Relaxed surfaces of Sc6N5 (C2/m)

Miller indices refer to the conventional cell with roughly a = 5.6 Å, b = 9.6 Å, c = 5.6 Å, beta = 109.7°. A slab's termination, or an adsorbate's site, needn't be the most stable one. Unless it was free, the lattice is the bulk crystal's, which may come from another functional.

A (131) slab with NSc6 beyond the crystal's formula (21 N and 30 Sc atoms), relaxed in r2SCAN:
51
Lattice="7.1337 0 0 2.8676 8.5834 0 0 0 24.0799" pbc="T T F"
Sc 4.955 0.92 7.397
N 2.897 1.428 7.543
N 5.713 2.86 7.521
Sc 0.748 2.222 7.634
N 8.561 4.301 7.575
Sc 6.464 4.852 7.575
Sc 9.235 6.352 7.613
Sc 5.087 7.994 7.626
Sc 3.54 3.507 7.654
N 6.429 5.005 9.749
N 9.272 6.459 9.718
N 5.03 7.877 9.733
Sc 2.787 1.474 9.831
N 7.846 2.137 9.762
Sc 5.753 2.932 9.828
N 3.576 3.569 9.768
Sc 1.446 4.297 9.758
Sc 4.273 5.715 9.843
Sc 2.909 8.554 9.813
Sc 7.134 7.054 9.851
Sc 5.03 7.872 11.942
N 0 0 12.04
Sc 7.808 2.051 12.044
N 5.717 2.861 12.048
Sc 3.65 3.543 12.022
N 4.285 5.722 12.032
Sc 2.194 6.532 12.036
N 7.15 7.15 12.029
Sc 4.971 0.711 12.138
N 2.851 1.433 12.051
Sc 6.352 5.04 12.058
Sc 2.868 1.529 14.228
Sc 5.728 2.869 14.237
Sc 7.215 7.109 14.249
Sc 7.092 0.029 14.267
N 4.971 0.706 14.347
N 3.572 3.578 14.33
Sc 8.556 4.287 14.322
N 6.425 5.015 14.312
Sc 4.248 5.651 14.252
N 2.156 6.446 14.318
N 0.729 2.124 14.362
Sc 6.461 5.076 16.426
Sc 9.253 6.361 16.446
Sc 4.914 0.589 16.454
Sc 0.767 2.231 16.467
Sc 3.537 3.731 16.505
N 1.44 4.282 16.505
N 7.105 7.155 16.536
N 4.289 5.723 16.559
Sc 5.046 7.663 16.683

A (131) slab with N4Sc12 beyond the crystal's formula (44 N and 60 Sc atoms), relaxed in r2SCAN:
104
Lattice="9.0497 0 0 -4.5209 13.5322 0 0 0 24.0799" pbc="T T F"
Sc 0.167 2.2 7.447
Sc -2.093 9.149 7.394
N 0.002 0.01 7.538
N 2.273 2.247 7.537
N -0.007 9.024 7.516
N -2.247 11.252 7.545
N 4.551 0.012 7.572
Sc 6.817 0.029 7.632
Sc 4.393 2.137 7.562
Sc 6.954 4.436 7.621
N -0.002 4.452 7.559
Sc 2.15 4.479 7.643
Sc 0.077 6.755 7.632
N 2.26 6.766 7.567
Sc 4.417 6.768 7.603
Sc 2.126 8.944 7.569
Sc -0.072 11.321 7.637
Sc 4.651 11.387 7.6
Sc -2.257 13.53 7.649
N 6.798 0.02 9.744
N 4.529 2.249 9.749
N 6.802 4.486 9.737
Sc 2.27 6.751 9.746
N 4.541 6.78 9.708
N 2.263 9.022 9.739
N 4.54 11.268 9.733
Sc 0.02 13.522 9.74
N 2.263 0.002 9.779
Sc 2.353 2.241 9.837
N 2.254 4.495 9.766
Sc 4.511 4.521 9.84
Sc 0.018 4.577 9.831
Sc 6.772 6.711 9.807
N -0.011 6.763 9.758
Sc 0.079 9.004 9.817
Sc 4.432 9.014 9.831
N -0.002 11.275 9.759
Sc 2.251 11.284 9.848
Sc -2.243 11.353 9.828
Sc 4.517 13.492 9.788
Sc 6.68 2.241 9.873
Sc 4.539 11.261 11.94
N 0 0 12.04
Sc 2.156 0.011 12.042
N 6.784 2.251 12.037
Sc 2.255 4.43 12.027
N 4.522 4.519 12.034
Sc 6.801 4.493 11.951
N -2.26 6.766 12.04
Sc -0.1 6.774 12.046
Sc 4.629 6.758 12.034
N 0.006 9.013 12.046
N 4.526 9.018 12.019
Sc -0.003 11.189 12.012
N -2.256 11.281 12.043
N 2.26 11.28 12.028
Sc 2.372 13.522 12.038
Sc -0.011 2.271 12.14
N 2.269 2.253 12.052
Sc 4.532 2.343 12.068
N 0.003 4.515 12.061
Sc -2.272 9.039 12.129
Sc 2.273 9.102 12.053
Sc 2.278 2.248 14.232
Sc 0.097 4.518 14.248
Sc 0.018 9.011 14.24
Sc 4.51 8.955 14.249
Sc -2.151 11.291 14.207
Sc 2.176 11.291 14.243
Sc 0.012 0.04 14.292
Sc 4.508 0.01 14.34
Sc 6.771 2.18 14.252
N -0.012 2.264 14.347
N 4.531 2.257 14.321
N 2.266 4.511 14.341
Sc 4.45 4.528 14.263
Sc -2.243 6.821 14.273
Sc 2.258 6.781 14.334
N 4.54 6.769 14.322
N -2.273 9.046 14.343
N 2.275 9.037 14.314
N 0 11.283 14.331
N -2.27 13.513 14.336
N 2.265 13.53 14.301
N -0.013 6.752 14.372
Sc 6.785 0.002 16.431
Sc 4.601 2.211 16.443
Sc 4.452 6.777 16.447
Sc 2.379 9.053 16.437
Sc -2.288 13.504 16.448
Sc -0.122 2.146 16.48
N 6.776 2.28 16.535
Sc 2.403 4.588 16.511
Sc 0.112 6.764 16.477
N 2.269 6.767 16.513
Sc -2.425 9.096 16.459
N 4.531 9.08 16.521
N 2.256 11.285 16.543
Sc 0.135 11.396 16.518
N -0.022 13.52 16.508
N 4.527 13.522 16.542
N 4.536 4.508 16.564
Sc 4.362 11.332 16.633
Sc 6.622 4.383 16.686

A (131) slab with N3Sc6 beyond the crystal's formula (23 N and 30 Sc atoms), relaxed in r2SCAN:
53
Lattice="7.1337 0 0 2.8676 8.5834 0 0 0 24.0799" pbc="T T F"
Sc 4.976 0.594 7.445
N 7.104 0.006 7.547
N 7.154 7.156 7.539
N 2.87 1.417 7.556
Sc 0.76 2.079 7.617
Sc 3.454 3.492 7.596
N 1.436 4.288 7.559
Sc 6.574 5.079 7.557
Sc 9.241 6.504 7.632
Sc 5.037 7.961 7.629
N 3.587 3.564 9.735
Sc 1.446 4.295 9.725
N 6.437 5.006 9.739
Sc 2.811 1.476 9.825
N 7.844 2.142 9.756
Sc 4.27 5.701 9.847
N 9.28 6.448 9.759
Sc 7.118 7.062 9.829
N 5.015 7.875 9.756
Sc 2.918 8.565 9.78
Sc 5.756 2.955 9.85
Sc 5.027 7.884 11.948
N 0 0 12.04
N 2.858 1.437 12.037
Sc 7.816 2.048 12.048
N 5.722 2.867 12.035
Sc 3.644 3.533 12.018
N 4.279 5.716 12.045
Sc 2.185 6.535 12.032
N 7.143 7.146 12.043
Sc 4.974 0.7 12.132
Sc 6.357 5.05 12.062
Sc 5.731 2.882 14.233
Sc 4.245 5.629 14.23
Sc 7.083 0.018 14.3
N 4.987 0.709 14.324
Sc 2.883 1.521 14.251
N 0.722 2.135 14.321
N 3.564 3.578 14.341
N 6.414 5.02 14.345
N 2.157 6.441 14.324
Sc 7.19 7.108 14.255
Sc 8.555 4.288 14.355
Sc 0.76 2.08 16.447
Sc 4.964 0.622 16.451
N 2.847 1.428 16.541
Sc 3.427 3.504 16.523
N 8.565 4.296 16.521
Sc 6.547 5.092 16.484
Sc 9.241 6.504 16.463
N 7.131 7.166 16.524
N 2.897 8.577 16.533
Sc 5.025 7.989 16.635

A (131) slab with N3Sc6 beyond the crystal's formula (48 N and 60 Sc atoms), relaxed in r2SCAN:
108
Lattice="9.0497 0 0 -4.5209 13.5322 0 0 0 24.0799" pbc="T T F"
Sc -2.376 8.991 7.431
Sc 0.022 2.238 7.482
N -2.259 6.793 7.541
Sc 2.385 8.899 7.541
N 4.54 9.004 7.535
N -0.006 0.018 7.566
N 4.518 0.004 7.574
Sc 2.217 0.059 7.632
Sc 6.836 0.13 7.611
Sc 4.505 2.158 7.589
N 2.249 2.265 7.561
N 6.801 2.264 7.561
N 0 4.494 7.581
Sc 2.159 4.468 7.622
Sc 6.898 4.459 7.622
Sc -0.025 6.672 7.605
N 2.269 6.774 7.554
Sc 4.571 6.809 7.619
N -2.264 11.239 7.551
Sc 4.649 11.298 7.611
Sc -0.135 11.392 7.577
Sc 2.274 6.744 9.708
N 2.266 9.013 9.726
N -0.003 11.266 9.725
N 4.54 11.272 9.747
Sc 0.018 13.521 9.74
N 2.256 0.005 9.775
N 6.795 0.012 9.753
Sc 2.353 2.247 9.818
N 4.525 2.249 9.766
Sc 6.691 2.256 9.818
N 2.254 4.501 9.768
N 6.799 4.503 9.763
Sc 0.025 4.578 9.845
Sc 6.789 6.703 9.767
N -0.001 6.769 9.753
N 4.538 6.768 9.755
Sc 0.104 9.008 9.838
Sc 4.438 9.017 9.815
Sc -2.231 11.344 9.813
Sc 2.24 11.29 9.833
Sc 4.517 13.468 9.786
Sc 4.504 4.525 9.866
Sc 4.547 11.259 11.947
N 0 0 12.04
Sc 2.157 0.005 12.045
N 6.78 2.254 12.047
Sc 2.242 4.426 12.03
Sc 6.81 4.494 11.959
N -2.26 6.766 12.04
Sc -0.104 6.769 12.049
Sc 4.633 6.763 12.031
N 0.01 9.015 12.021
N 4.523 9.02 12.03
Sc -0.012 11.198 12.011
N -2.252 11.278 12.033
N 2.258 11.282 12.022
Sc 2.371 13.527 12.035
Sc -0.018 2.274 12.133
N 2.271 2.25 12.058
Sc 4.54 2.334 12.069
N 0.006 4.513 12.05
N 4.519 4.518 12.059
Sc -2.281 9.038 12.12
Sc 2.286 9.106 12.05
Sc 2.289 2.242 14.247
Sc 4.425 4.524 14.242
Sc 0.025 9.007 14.214
Sc 4.504 8.954 14.235
Sc 4.511 0.011 14.34
Sc 0.012 0.064 14.294
Sc 6.76 2.189 14.267
N -0.011 2.26 14.333
Sc 0.091 4.515 14.265
Sc -2.26 6.829 14.313
N -0.009 6.764 14.325
N 4.53 6.763 14.327
N -2.271 9.029 14.316
N 2.274 9.031 14.312
Sc -2.162 11.276 14.262
N 0.004 11.283 14.314
Sc 2.176 11.285 14.262
N -2.267 13.52 14.327
N 2.273 13.527 14.304
N 4.532 2.266 14.355
N 2.262 4.519 14.354
Sc 2.254 6.788 14.372
Sc 2.312 13.473 16.447
Sc 4.664 2.141 16.503
Sc -0.12 2.234 16.469
N 6.792 2.293 16.528
N -0.011 4.528 16.545
Sc 2.144 4.633 16.539
Sc -0.043 6.724 16.461
N 6.787 6.739 16.539
N 2.259 6.758 16.526
Sc 4.554 6.86 16.475
N 4.529 9.038 16.499
Sc -2.369 9.073 16.458
Sc 2.37 9.065 16.458
N -2.272 11.268 16.518
N 2.28 11.267 16.519
Sc 0.024 11.374 16.49
Sc -2.307 13.402 16.468
N -4.515 13.514 16.514
N 0.011 13.529 16.506
Sc 6.905 4.541 16.648
Sc 4.507 11.294 16.598

A (131) slab with N2Sc10 beyond the crystal's formula (42 N and 58 Sc atoms), relaxed in r2SCAN:
100
Lattice="9.5851 0 0 -3.235 12.7763 0 0 0 24.0799" pbc="T T F"
Sc 1.586 1.548 7.497
N 3.186 0.019 7.58
Sc 4.691 1.639 7.643
Sc 8.063 1.593 7.64
N -0.009 3.144 7.567
N 3.176 3.168 7.568
N 6.369 3.181 7.564
Sc 1.585 4.578 7.614
Sc 7.968 4.605 7.571
Sc 4.784 4.678 7.57
Sc -1.664 8.127 7.583
Sc 1.59 8.101 7.574
N -0.034 9.578 7.557
Sc 4.882 11.146 7.603
Sc 1.416 11.224 7.596
N 6.334 12.752 7.564
Sc -1.586 11.299 7.659
Sc 6.379 3.162 9.734
N 1.583 4.764 9.743
N 4.773 4.817 9.698
N 7.971 4.769 9.738
N -1.661 7.986 9.684
N 1.61 7.983 9.668
Sc -0.033 9.577 9.726
N 4.762 11.143 9.721
N 4.774 1.604 9.78
N 7.991 1.581 9.775
Sc -0.08 3.229 9.837
Sc 3.256 3.237 9.834
Sc 6.421 6.314 9.817
Sc -0.025 6.402 9.804
Sc 3.134 6.36 9.781
Sc 3.099 9.654 9.84
N -1.63 11.193 9.803
N 1.553 11.185 9.774
Sc 6.298 12.729 9.813
Sc 6.378 0.021 9.868
Sc 6.43 9.621 9.871
Sc 0.012 12.722 9.858
Sc 1.581 4.768 11.931
Sc 8.051 1.515 12.047
Sc 4.719 1.553 12.042
N -0.014 3.186 12.043
N 3.189 3.203 12.036
Sc 8.041 4.835 12.038
Sc 4.709 4.874 12.033
N -0.021 6.396 11.991
N 3.174 6.389 12.001
N 6.376 6.373 12.013
Sc -1.683 7.934 12.01
Sc 1.636 7.907 12.012
N 3.143 9.585 12.027
Sc 4.756 11.155 11.967
N 0.001 -0.001 12.079
N 6.384 0.015 12.067
Sc 1.594 1.62 12.149
Sc 4.769 8.01 12.113
N 6.382 9.58 12.053
Sc 1.623 11.231 12.07
Sc -1.696 11.258 12.068
N -0.039 12.769 12.089
Sc -0.081 3.152 14.246
Sc 3.255 3.159 14.242
Sc -0.072 6.443 14.221
Sc 6.382 6.367 14.211
Sc 3.095 9.544 14.209
Sc 6.426 9.511 14.24
Sc 0.041 0.029 14.299
Sc 6.34 0.074 14.262
N 1.592 1.624 14.337
N 4.789 1.619 14.342
Sc 6.381 3.226 14.346
N 4.769 4.807 14.305
N 7.987 4.784 14.3
Sc 3.227 6.436 14.267
N -1.613 7.979 14.306
N 1.57 7.972 14.277
Sc -0.035 12.762 14.276
N 7.987 1.571 14.382
N 4.763 8.022 14.359
Sc -0.027 9.588 14.354
N -1.67 11.181 14.411
N 1.601 11.179 14.396
Sc 8.069 4.749 16.437
Sc 4.697 4.795 16.44
Sc 1.526 7.866 16.421
Sc 7.976 1.711 16.51
Sc 1.59 1.81 16.466
Sc 4.792 1.783 16.509
N -0.001 3.221 16.512
N 3.184 3.244 16.513
N 6.391 3.207 16.516
N -0.011 6.369 16.5
N 3.191 6.412 16.516
Sc -1.476 7.94 16.484
Sc 4.643 8.018 16.477
N -0.026 9.586 16.523
Sc 1.604 11.037 16.497
Sc -1.65 11.064 16.506
Sc 1.589 4.84 16.583

A (131) slab with Sc12 beyond the crystal's formula (40 N and 60 Sc atoms), relaxed in r2SCAN:
100
Lattice="9.0497 0 0 -4.5209 13.5322 0 0 0 24.0799" pbc="T T F"
Sc 0.182 2.362 7.401
Sc -2.217 9.166 7.375
N 2.261 2.255 7.526
N 0.021 4.478 7.544
N -2.257 11.25 7.525
Sc 2.325 0.011 7.642
N 4.525 0.013 7.577
Sc 6.698 0.046 7.623
Sc 4.386 2.175 7.58
Sc 6.921 4.45 7.64
Sc 0.08 6.674 7.606
N 2.271 6.765 7.569
Sc 4.444 6.755 7.618
Sc 2.235 8.911 7.573
Sc 4.646 11.266 7.631
Sc -0.087 11.365 7.623
Sc 2.202 4.507 7.663
N 6.801 0.026 9.719
N 6.803 4.489 9.741
N -0.009 6.772 9.743
N 4.545 6.784 9.725
N 2.266 9.02 9.722
N 0.001 11.265 9.747
N 4.537 11.265 9.739
N 2.251 0.003 9.768
Sc 2.343 2.239 9.837
N 4.522 2.253 9.759
N 2.257 4.5 9.777
Sc 0.021 4.585 9.837
Sc 2.27 6.75 9.751
Sc 6.783 6.724 9.8
Sc -2.237 11.347 9.815
Sc 2.248 11.289 9.831
Sc 0.005 13.526 9.764
Sc 4.516 13.481 9.817
Sc 6.687 2.238 9.865
Sc 4.513 4.524 9.851
Sc 0.085 9.003 9.855
Sc 4.441 9.002 9.854
Sc 6.803 4.495 11.943
Sc 4.538 11.258 11.935
N 0 0 12.04
Sc 2.161 0.009 12.043
N 6.786 2.253 12.038
Sc 2.252 4.427 12.026
N 4.524 4.516 12.047
N -2.26 6.766 12.04
Sc -0.102 6.772 12.046
Sc 4.631 6.76 12.034
N 0.005 9.016 12.033
N 4.528 9.018 12.028
Sc -0.002 11.197 12.012
N -2.257 11.279 12.042
N 2.263 11.282 12.024
Sc 2.368 13.523 12.037
Sc -0.009 2.274 12.145
N 2.266 2.25 12.056
Sc 4.531 2.335 12.068
N 0.001 4.514 12.052
Sc -2.274 9.037 12.137
Sc 2.277 9.105 12.054
Sc 2.281 2.243 14.249
Sc 0.088 4.53 14.226
Sc 4.444 4.529 14.225
Sc 4.508 8.947 14.243
Sc 0.016 9.008 14.229
Sc -2.158 11.294 14.215
Sc 2.186 11.293 14.243
Sc 4.524 0.006 14.316
Sc 0.013 0.051 14.263
Sc 6.766 2.186 14.265
N -0.008 2.267 14.34
N 4.528 2.267 14.333
Sc -2.254 6.808 14.28
Sc 2.259 6.782 14.329
N 4.538 6.76 14.337
N -2.274 9.043 14.339
N 2.272 9.032 14.303
N 0.007 11.279 14.321
N 2.278 13.53 14.312
N 2.263 4.513 14.358
N -0.016 6.748 14.355
N -2.273 13.507 14.361
Sc -0.117 2.266 16.449
Sc 2.326 9.025 16.417
Sc -2.393 9.082 16.439
Sc 2.204 13.521 16.438
Sc 4.616 2.167 16.457
Sc 2.294 4.621 16.507
Sc 0.085 6.777 16.462
N 2.257 6.767 16.511
Sc 4.449 6.858 16.474
N 4.508 9.054 16.535
Sc 0.143 11.357 16.5
Sc -2.169 13.486 16.457
N 0.003 13.519 16.503
N 6.785 2.282 16.555
N 2.268 11.277 16.554
Sc 6.746 4.366 16.705
Sc 4.347 11.17 16.679

A (131) slab with N2Sc12 beyond the crystal's formula (42 N and 60 Sc atoms), relaxed in r2SCAN:
102
Lattice="9.5851 0 0 -3.235 12.7763 0 0 0 24.0799" pbc="T T F"
Sc 4.971 7.964 7.395
N 0.014 0.008 7.544
Sc 1.668 1.449 7.472
Sc 4.703 1.691 7.462
N 3.156 3.151 7.54
N 6.366 3.185 7.549
Sc 7.808 4.817 7.536
N 6.367 6.402 7.504
N 6.353 9.567 7.55
N 3.222 0.02 7.558
Sc 8.009 1.588 7.63
Sc 1.642 4.635 7.595
Sc 4.821 4.741 7.635
Sc -1.669 8.069 7.641
Sc 1.513 8.08 7.595
N -0.004 9.589 7.568
Sc -1.629 11.178 7.648
Sc 1.414 11.232 7.584
Sc 4.934 11.172 7.596
N 7.979 1.604 9.743
Sc 6.428 3.208 9.713
N 1.581 4.761 9.727
N 4.771 4.783 9.748
N 7.96 4.785 9.739
N 1.604 7.993 9.702
Sc -0.032 9.564 9.746
N 1.577 11.198 9.745
N 4.759 11.176 9.747
Sc 3.198 3.275 9.82
Sc 6.407 6.333 9.801
Sc -0.014 6.403 9.815
Sc 3.127 6.365 9.796
N -1.631 7.987 9.756
Sc 3.099 9.637 9.844
Sc 6.426 9.631 9.836
N -1.62 11.183 9.788
Sc -0.029 12.659 9.844
Sc 6.317 12.761 9.8
Sc -0.082 3.254 9.854
Sc 3.216 12.743 9.86
N 6.384 0.011 12.039
N -0.024 3.202 12.04
N 3.199 3.186 12.04
Sc 1.573 4.778 11.951
Sc 8.043 4.845 11.972
Sc 4.719 4.855 12.028
N -0.026 6.399 12.027
N 3.175 6.385 12.021
N 6.376 6.377 12.041
Sc -1.694 7.925 12.009
Sc 1.645 7.906 12.011
N 3.163 9.584 12.023
Sc 4.761 11.157 11.961
N 0 0.003 12.059
Sc 4.717 1.544 12.108
Sc 8.041 1.533 12.052
Sc 1.602 1.61 12.129
Sc 4.764 8.007 12.119
N 6.362 9.581 12.057
Sc 1.634 11.239 12.071
Sc -1.705 11.259 12.069
N -0.034 12.766 12.053
Sc 3.257 3.134 14.226
Sc 6.309 6.422 14.22
Sc -0.031 6.505 14.236
Sc 3.099 9.533 14.244
Sc 6.426 9.527 14.236
Sc 0.048 0.024 14.284
Sc 6.353 0.055 14.279
N 4.801 1.603 14.34
N 7.989 1.605 14.332
Sc -0.023 3.114 14.26
N 4.781 4.784 14.337
Sc 3.208 6.403 14.279
N -1.637 7.966 14.335
N 1.56 7.981 14.292
N 4.766 7.988 14.333
Sc -0.028 9.6 14.334
N 1.571 11.177 14.324
Sc -0.046 12.761 14.265
N 1.594 1.627 14.353
Sc 6.332 3.18 14.367
N -1.664 11.172 14.378
Sc 7.939 1.647 16.445
Sc 4.751 4.8 16.45
Sc 1.569 7.986 16.432
Sc 1.609 11.096 16.439
Sc 4.952 1.571 16.543
Sc 1.533 1.753 16.485
N 0.019 3.237 16.54
N 6.394 3.203 16.531
N -0.047 6.369 16.521
N 3.161 6.38 16.536
Sc -1.474 7.933 16.496
Sc 4.591 7.993 16.484
N -0.056 9.575 16.512
N 3.172 9.598 16.53
Sc -1.573 11.084 16.485
Sc 8.058 4.697 16.618
Sc 1.507 4.94 16.607
N 3.158 12.762 16.576
Sc 4.554 11.201 16.685

A (131) slab (20 N and 24 Sc atoms), relaxed in RPBE:
44
Lattice="7.2105 0 0 2.896 8.6752 0 0 0 21.9069" pbc="T T F"
Sc 5.087 0.74 7.488
N 7.192 0.002 7.562
N 2.915 1.436 7.583
Sc 7.899 2.149 7.633
N 5.759 2.884 7.559
Sc 3.591 3.484 7.613
N 8.646 4.343 7.564
Sc 6.603 5.007 7.573
Sc 9.287 6.591 7.61
N 7.225 7.249 7.56
Sc 5.137 8.07 7.619
Sc 1.479 4.35 9.733
N 7.928 2.164 9.807
Sc 5.816 2.984 9.814
N 3.615 3.604 9.789
N 6.504 5.059 9.786
N 9.379 6.52 9.79
Sc 7.186 7.133 9.828
N 5.069 7.963 9.799
Sc 2.969 8.637 9.797
Sc 2.812 1.49 9.854
Sc 4.309 5.774 9.874
Sc 5.084 7.963 12.033
N 7.204 0.002 12.121
N 2.883 1.457 12.118
Sc 7.892 2.078 12.093
N 5.78 2.898 12.099
Sc 3.685 3.571 12.053
Sc 6.425 5.1 12.11
N 4.324 5.774 12.108
Sc 2.207 6.604 12.079
N 7.225 7.216 12.117
Sc 5.019 0.712 12.174
Sc 7.105 0.055 14.334
N 5.062 0.718 14.343
Sc 2.907 1.577 14.294
N 0.738 2.177 14.348
Sc 5.809 2.913 14.274
N 3.582 3.626 14.324
N 6.516 5.059 14.345
Sc 4.256 5.666 14.288
N 2.168 6.487 14.347
Sc 7.317 7.146 14.297
Sc 8.621 4.321 14.419

A (131) slab with H added as an adsorbate (1 H, 20 N and 24 Sc atoms), relaxed in RPBE with the first 22 atoms held:
45
Lattice="7.2105 0 0 2.896 8.6752 0 0 0 21.9069" pbc="T T F"
Sc 5.087 0.74 6.238
N 7.192 0.002 6.312
N 2.915 1.436 6.333
N 5.759 2.884 6.309
N 8.646 4.343 6.314
Sc 6.603 5.007 6.323
N 7.225 7.249 6.31
Sc 7.899 2.149 6.383
Sc 3.591 3.484 6.363
Sc 9.287 6.591 6.36
Sc 5.137 8.07 6.369
N 3.615 3.604 8.539
Sc 1.479 4.35 8.483
N 6.504 5.059 8.536
N 9.379 6.52 8.54
N 5.069 7.963 8.549
Sc 2.969 8.637 8.547
Sc 2.812 1.49 8.604
N 7.928 2.164 8.557
Sc 5.816 2.984 8.564
Sc 4.309 5.774 8.624
Sc 7.186 7.133 8.578
Sc 7.892 2.079 10.839
Sc 3.689 3.57 10.795
Sc 2.212 6.604 10.82
Sc 5.081 7.963 10.754
N 7.208 0 10.877
Sc 5.015 0.713 10.911
N 2.876 1.454 10.874
N 5.78 2.899 10.856
Sc 6.427 5.1 10.853
N 4.324 5.78 10.861
N 7.223 7.215 10.871
Sc 2.917 1.605 13.025
Sc 5.809 2.915 13.023
Sc 4.252 5.637 13.02
Sc 7.348 7.139 13.027
Sc 7.073 0.068 13.063
N 5.035 0.705 13.115
N 0.738 2.16 13.131
N 3.577 3.627 13.08
N 6.5 5.077 13.126
N 2.184 6.501 13.123
H 5.051 7.952 13.074
Sc 8.616 4.318 13.177

A (131) slab with OH added as an adsorbate (1 H, 20 N, 1 O and 24 Sc atoms), relaxed in RPBE with the first 22 atoms held:
46
Lattice="7.2105 0 0 2.896 8.6752 0 0 0 21.9069" pbc="T T F"
Sc 5.087 0.74 6.238
N 7.192 0.002 6.312
N 2.915 1.436 6.333
N 5.759 2.884 6.309
N 8.646 4.343 6.314
Sc 6.603 5.007 6.323
N 7.225 7.249 6.31
Sc 7.899 2.149 6.383
Sc 3.591 3.484 6.363
Sc 9.287 6.591 6.36
Sc 5.137 8.07 6.369
N 3.615 3.604 8.539
Sc 1.479 4.35 8.483
N 6.504 5.059 8.536
N 9.379 6.52 8.54
N 5.069 7.963 8.549
Sc 2.969 8.637 8.547
Sc 2.812 1.49 8.604
N 7.928 2.164 8.557
Sc 5.816 2.984 8.564
Sc 4.309 5.774 8.624
Sc 7.186 7.133 8.578
Sc 5.083 7.963 10.719
Sc 7.893 2.082 10.837
Sc 3.687 3.57 10.795
Sc 2.211 6.599 10.82
Sc 5.019 0.715 10.915
N 2.876 1.445 10.89
N 5.779 2.898 10.856
Sc 6.426 5.096 10.851
N 4.327 5.789 10.875
N 7.211 7.22 10.886
N 2.909 8.671 10.894
Sc 2.913 1.602 13.029
Sc 5.812 2.915 13.024
Sc 4.25 5.642 13.024
Sc 7.344 7.135 13.027
Sc 7.085 0.065 13.063
N 5.051 0.713 13.112
N 0.734 2.176 13.124
N 3.579 3.626 13.093
N 6.509 5.063 13.121
N 2.168 6.487 13.118
Sc 8.616 4.319 13.179
O 5.039 7.951 13.549
H 5.094 7.945 14.521

A (10-1) slab (20 N and 24 Sc atoms), relaxed in RPBE:
44
Lattice="6.4471 0 0 0 9.6742 0 0 0 21.9783" pbc="T T F"
Sc 3.241 0 7.509
N 1.622 1.612 7.602
N 4.817 1.612 7.587
Sc 0.071 3.138 7.607
Sc 3.169 3.12 7.645
N 1.59 4.837 7.577
Sc 0.071 6.536 7.607
Sc 3.169 6.554 7.645
N 1.622 8.062 7.602
N 4.817 8.063 7.587
Sc 6.437 0 7.693
Sc 1.61 4.837 9.728
N 6.445 0 9.85
Sc 4.881 1.674 9.831
N 0.003 3.217 9.82
N 3.222 3.212 9.822
N 0.003 6.458 9.82
N 3.222 6.463 9.822
Sc 4.881 8 9.831
Sc 1.567 1.668 9.887
Sc 4.837 4.837 9.925
Sc 1.567 8.006 9.887
Sc 6.444 0 12.053
Sc 3.267 3.169 12.091
Sc 6.4 3.163 12.147
N 4.836 4.837 12.129
Sc 3.267 6.505 12.091
Sc 6.4 6.512 12.147
Sc 3.224 0 12.25
N 1.612 1.626 12.157
N 4.831 1.621 12.158
N 1.612 8.049 12.157
N 4.831 8.054 12.158
Sc 1.665 1.717 14.333
Sc 4.844 4.837 14.285
Sc 1.665 7.958 14.333
N 3.244 0 14.401
Sc 4.763 1.699 14.371
N 0.017 3.226 14.391
N 3.212 3.225 14.376
N 0.017 6.449 14.391
N 3.212 6.449 14.376
Sc 4.763 7.975 14.371
Sc 1.593 4.837 14.469

A (10-1) slab with H added as an adsorbate (1 H, 20 N and 24 Sc atoms), relaxed in RPBE with the first 22 atoms held:
45
Lattice="6.4471 0 0 0 9.6742 0 0 0 21.9783" pbc="T T F"
Sc 3.241 0 6.259
N 4.817 1.612 6.337
N 1.59 4.837 6.327
N 4.817 8.063 6.337
Sc 6.437 0 6.443
N 1.622 1.612 6.352
Sc 0.071 3.138 6.357
Sc 3.169 3.12 6.395
Sc 0.071 6.536 6.357
Sc 3.169 6.554 6.395
N 1.622 8.062 6.352
Sc 1.61 4.837 8.478
N 6.445 0 8.6
Sc 1.567 1.668 8.637
Sc 4.881 1.674 8.581
N 0.003 3.217 8.57
N 3.222 3.212 8.572
N 0.003 6.458 8.57
N 3.222 6.463 8.572
Sc 1.567 8.006 8.637
Sc 4.881 8 8.581
Sc 4.837 4.837 8.675
Sc 6.444 0 10.776
Sc 3.269 3.175 10.83
Sc 3.269 6.498 10.83
N 1.607 1.622 10.91
N 4.834 1.616 10.912
Sc 6.4 3.164 10.892
N 4.835 4.837 10.88
Sc 6.399 6.509 10.892
N 1.606 8.052 10.91
N 4.834 8.057 10.912
Sc 3.223 0 10.99
Sc 4.838 4.837 13.034
Sc 1.685 1.739 13.062
Sc 4.743 1.727 13.097
N 3.209 3.233 13.13
N 3.209 6.439 13.129
Sc 1.685 7.934 13.062
Sc 4.743 7.947 13.098
H 6.445 9.672 13.123
N 3.238 0 13.178
N 0.009 3.198 13.162
Sc 1.594 4.837 13.211
N 0.01 6.474 13.162

A (10-1) slab with OH added as an adsorbate (1 H, 20 N, 1 O and 24 Sc atoms), relaxed in RPBE with the first 22 atoms held:
46
Lattice="6.4471 0 0 0 9.6742 0 0 0 21.9783" pbc="T T F"
Sc 3.241 0 6.259
N 4.817 1.612 6.337
N 1.59 4.837 6.327
N 4.817 8.063 6.337
Sc 6.437 0 6.443
N 1.622 1.612 6.352
Sc 0.071 3.138 6.357
Sc 3.169 3.12 6.395
Sc 0.071 6.536 6.357
Sc 3.169 6.554 6.395
N 1.622 8.062 6.352
Sc 1.61 4.837 8.478
N 6.445 0 8.6
Sc 1.567 1.668 8.637
Sc 4.881 1.674 8.581
N 0.003 3.217 8.57
N 3.222 3.212 8.572
N 0.003 6.458 8.57
N 3.222 6.463 8.572
Sc 1.567 8.006 8.637
Sc 4.881 8 8.581
Sc 4.837 4.837 8.675
Sc 6.445 0 10.734
Sc 3.269 3.176 10.831
Sc 3.269 6.498 10.831
N 1.598 1.613 10.926
N 4.842 1.609 10.929
Sc 6.399 3.168 10.889
N 4.832 4.837 10.884
Sc 6.399 6.507 10.889
N 1.598 8.061 10.926
N 4.842 8.066 10.929
Sc 3.222 0 10.994
Sc 4.843 4.837 13.037
Sc 1.678 1.739 13.067
Sc 4.748 1.719 13.101
N 3.21 3.227 13.146
N 3.21 6.448 13.146
Sc 1.678 7.935 13.067
Sc 4.748 7.955 13.101
N 3.239 0 13.168
N 0.012 3.22 13.162
Sc 1.593 4.837 13.218
N 0.012 6.455 13.163
O 6.443 0 13.621
H 0.035 -0.001 14.595
